Relaxed crystal structures

NiAs2O6 (P-31m), relaxed in r2SCAN+U:
{"group": "P-31m", "cell": {"a": 4.774, "c": 4.448}, "sites": [["Ni", "1a", 0, 0, 0], ["As", "2d", "1/3", "2/3", 0.5], ["O", "6k", 0.3621, 0, 0.2737]]}

Ni3Rh2O6 (C2/m), relaxed in r2SCAN+U:
{"group": "C2/m", "cell": {"a": 5.198, "b": 8.952, "c": 5.133, "beta": 109.47}, "sites": [["Rh", "4g", 0, 0.1675, 0], ["Ni", "2c", 0, 0, 0.5], ["Ni", "4h", 0, 0.6578, 0.5], ["O", "4i", 0.2251, 0, 0.2586], ["O", "8j", 0.2675, 0.3174, 0.2577]]}

Ni3Cr2O6 (C2/m), relaxed in r2SCAN+U:
{"group": "C2/m", "cell": {"a": 5.083, "b": 8.82, "c": 5.063, "beta": 109.57}, "sites": [["Cr", "4g", 0, 0.1687, 0], ["Ni", "2c", 0, 0, 0.5], ["Ni", "4h", 0, 0.657, 0.5], ["O", "4i", 0.2224, 0, 0.2449], ["O", "8j", 0.2643, 0.3193, 0.249]]}

Ni12Rh2O15 (C2/m), relaxed in r2SCAN+U:
{"group": "C2/m", "cell": {"a": 5.146, "b": 8.912, "c": 12.2, "beta": 98.08}, "sites": [["Rh", "4g", 0, 0.3333, 0], ["Ni", "4i", 0.392, 0, 0.2014], ["Ni", "8j", 0.4048, 0.3376, 0.2014], ["Ni", "4i", 0.7988, 0, 0.4006], ["Ni", "8j", 0.8009, 0.3326, 0.4005], ["O", "4i", 0.6723, 0, 0.1041], ["O", "8j", 0.7159, 0.3188, 0.1041], ["O", "4i", 0.1004, 0, 0.3009], ["O", "8j", 0.1004, 0.3333, 0.3012], ["O", "2d", 0, 0.5, 0.5], ["O", "4h", 0, 0.1663, 0.5]]}

Ni18Rh2O21 (C2/m), relaxed in r2SCAN+U:
{"group": "C2/m", "cell": {"a": 5.14, "b": 8.903, "c": 16.988, "beta": 95.79}, "sites": [["Rh", "4g", 0, 0.3333, 0], ["Ni", "4i", 0.7233, 0, 0.144], ["Ni", "8j", 0.7104, 0.3376, 0.1441], ["Ni", "4i", 0.4302, 0, 0.2865], ["Ni", "8j", 0.4282, 0.3327, 0.2865], ["Ni", "4i", 0.1429, 0, 0.4288], ["Ni", "8j", 0.143, 0.3333, 0.4289], ["O", "4i", 0.3872, 0, 0.0745], ["O", "8j", 0.3436, 0.3188, 0.0745], ["O", "4i", 0.0718, 0, 0.2153], ["O", "8j", 0.0718, 0.3333, 0.2155], ["O", "4i", 0.7863, 0, 0.3577], ["O", "8j", 0.7857, 0.3335, 0.3577], ["O", "2d", 0, 0.5, 0.5], ["O", "4h", 0, 0.1667, 0.5]]}

Ni17Rh2O20 (P-1), relaxed in r2SCAN+U:
{"group": "P-1", "cell": {"a": 5.12, "b": 5.151, "c": 14.218, "alpha": 93.53, "beta": 93.46, "gamma": 80.42}, "sites": [["Rh", "2i", 0.5474, 0.7566, 0.0505], ["Ni", "2i", 0.096, 0.5021, 0.0994], ["Ni", "2i", 0.6618, 0.2469, 0.1509], ["Ni", "2i", 0.1948, 0.0025, 0.1981], ["Ni", "2i", 0.7488, 0.7498, 0.2529], ["Ni", "2i", 0.2988, 0.4992, 0.3011], ["Ni", "2i", 0.8496, 0.2491, 0.3504], ["Ni", "2i", 0.3994, 0.0004, 0.4001], ["Ni", "2i", 0.9502, 0.7502, 0.4503], ["Ni", "1h", 0.5, 0.5, 0.5], ["O", "2i", 0.7588, 0.3973, 0.0249], ["O", "2i", 0.3479, 0.1389, 0.078], ["O", "2i", 0.8645, 0.8628, 0.1323], ["O", "2i", 0.4205, 0.6319, 0.1746], ["O", "2i", 0.9787, 0.3727, 0.2255], ["O", "2i", 0.5214, 0.1277, 0.276], ["O", "2i", 0.0768, 0.8752, 0.3254], ["O", "2i", 0.6241, 0.6238, 0.3759], ["O", "2i", 0.1741, 0.3756, 0.4252], ["O", "2i", 0.7252, 0.1246, 0.475]]}

Ni17Rh2O20 (P-1), relaxed in r2SCAN:
{"group": "P-1", "cell": {"a": 5.093, "b": 5.133, "c": 14.169, "alpha": 93.49, "beta": 93.39, "gamma": 80.41}, "sites": [["Rh", "2i", 0.5477, 0.7571, 0.0506], ["Ni", "2i", 0.0961, 0.5024, 0.0998], ["Ni", "2i", 0.6627, 0.2477, 0.1514], ["Ni", "2i", 0.1945, 0.0036, 0.1986], ["Ni", "2i", 0.7486, 0.7503, 0.2533], ["Ni", "2i", 0.2986, 0.4999, 0.3014], ["Ni", "2i", 0.8494, 0.2497, 0.3506], ["Ni", "2i", 0.3994, 0.0006, 0.4003], ["Ni", "2i", 0.9502, 0.7504, 0.4504], ["Ni", "1h", 0.5, 0.5, 0.5], ["O", "2i", 0.7605, 0.3968, 0.025], ["O", "2i", 0.3485, 0.1409, 0.0792], ["O", "2i", 0.8652, 0.8629, 0.1332], ["O", "2i", 0.4195, 0.6328, 0.1751], ["O", "2i", 0.9783, 0.3737, 0.2261], ["O", "2i", 0.521, 0.1281, 0.2764], ["O", "2i", 0.0768, 0.8761, 0.3257], ["O", "2i", 0.6241, 0.6242, 0.3762], ["O", "2i", 0.1741, 0.376, 0.4252], ["O", "2i", 0.7254, 0.1246, 0.4751]]}

Ni17Rh2O20 (P1), relaxed in r2SCAN+U:
{"group": "P1", "cell": {"a": 5.124, "b": 5.142, "c": 14.233, "alpha": 93.42, "beta": 93.51, "gamma": 80.43}, "sites": [["Rh", "1a", 0.4572, 0.2391, 0.9493], ["Rh", "1a", 0.0976, 0.502, 0.0987], ["Ni", "1a", 0.5475, 0.7634, 0.0477], ["Ni", "1a", 0.9034, 0.4993, 0.901], ["Ni", "1a", 0.6589, 0.2498, 0.1492], ["Ni", "1a", 0.3401, 0.7532, 0.8487], ["Ni", "1a", 0.195, -0.0003, 0.1982], ["Ni", "1a", 0.8042, 0.9942, 0.8023], ["Ni", "1a", 0.7474, 0.7539, 0.2527], ["Ni", "1a", 0.2517, 0.2494, 0.7473], ["Ni", "1a", 0.3005, 0.5009, 0.3013], ["Ni", "1a", 0.7022, 0.4994, 0.6991], ["Ni", "1a", 0.848, 0.2494, 0.3514], ["Ni", "1a", 0.1506, 0.7502, 0.6496], ["Ni", "1a", 0.399, 0.0011, 0.4002], ["Ni", "1a", 0.601, -0.0008, 0.6001], ["Ni", "1a", 0.9503, 0.7503, 0.4505], ["Ni", "1a", 0.0502, 0.2495, 0.55], ["Ni", "1a", 0.4999, 0.5003, 0.5002], ["O", "1a", 0.759, 0.4064, 0.0272], ["O", "1a", 0.237, 0.5971, 0.9758], ["O", "1a", 0.3435, 0.1434, 0.078], ["O", "1a", 0.6551, 0.8623, 0.918], ["O", "1a", 0.8692, 0.8631, 0.1332], ["O", "1a", 0.1398, 0.1365, 0.8684], ["O", "1a", 0.4154, 0.6274, 0.1752], ["O", "1a", 0.5784, 0.3677, 0.8256], ["O", "1a", 0.977, 0.3767, 0.2245], ["O", "1a", 0.0238, 0.6253, 0.7739], ["O", "1a", 0.5229, 0.1276, 0.2755], ["O", "1a", 0.478, 0.8704, 0.7229], ["O", "1a", 0.0751, 0.8776, 0.3259], ["O", "1a", 0.9239, 0.1245, 0.6743], ["O", "1a", 0.6251, 0.6244, 0.3755], ["O", "1a", 0.3766, 0.3753, 0.6238], ["O", "1a", 0.1734, 0.3755, 0.4249], ["O", "1a", 0.8259, 0.624, 0.5745], ["O", "1a", 0.7249, 0.125, 0.4748], ["O", "1a", 0.2751, 0.8752, 0.5246]]}
